Crystal record: Nb2CuAg3 (P-6m2)

Nb2CuAg3 was modelled from NbCu2 (P6/mmm; itself a constructed crystal) by replacing 75% of the Cu by Ag in an ordered pattern.

Structure relaxed by r2SCAN in our DFT code. Relaxed separately: the hybrid HSE06 (our DFT code), PBEsol (our DFT code) and the machine-learned potential MACE-MPA-0.

Computing times, on virtual CPUs of a shared AMD EPYC server
Method | k-points | One run
r2SCAN (our DFT code) | 10×10×7 | 58 s on 1 CPU
PBEsol (our DFT code) | 10×10×7 | 33 s on 1 CPU
rSCAN (GPAW) | 10×10×7 | not given
HSE06 (our DFT code) | 8×8×6 | 51 s on 6 CPUs
MACE-MPA-0 | n/a | under 1 s on 1 CPU
One run is the wall time to compute the 6-atom cell from scratch, at fixed geometry with those k-points, plus any analysis of its bands, orbitals and charges, which differs between methods.

HSE06 tends to make a metal's bands too wide and its moments too large, so a GGA is often nearer to measurement. The density of states is a broadened average over interpolated bands, and can be 20% or more from the value at the Fermi level itself.

Formation energy (eV/atom): r2SCAN gives 0.222, HSE06 gives 0.259, PBEsol gives 0.166, MACE-MPA-0 gives 0.252
Volume per atom (Å³): r2SCAN gives 16.27, HSE06 gives 16.35, PBEsol gives 15.88, MACE-MPA-0 gives 16.61
Bulk modulus (GPa): HSE06 gives 140, PBEsol gives 165, MACE-MPA-0 gives 127
Density of states within 0.4 eV of E_F (states/eV per atom): r2SCAN gives 0.36, HSE06 gives 0.28, PBEsol gives 0.39
Shear modulus (GPa): HSE06 gives 68, PBEsol gives 73, MACE-MPA-0 gives 40
Debye temperature from elasticity (K): HSE06 gives 348, PBEsol gives 358, MACE-MPA-0 gives 270

It has no band gap in r2SCAN, and the states at the Fermi level are mainly Nb d. It has none in HSE06 either.

At 0 K, r2SCAN finds no imaginary vibration at the zone centre. In r2SCAN it is unstable against its elements.

The crystal is hexagonal (P-6m2). Its primitive cell in POSCAR format:
Nb2CuAg3
1.0
4.5951 0 0
-2.2975 3.9795 0
0 0 5.3397
Ag Cu Nb
3 1 2
Direct
0.3333 0.6667 0.25
0.3333 0.6667 0.75
0.6667 0.3333 0.25
0.6667 0.3333 0.75
0 0 0.9943
0 0 0.5057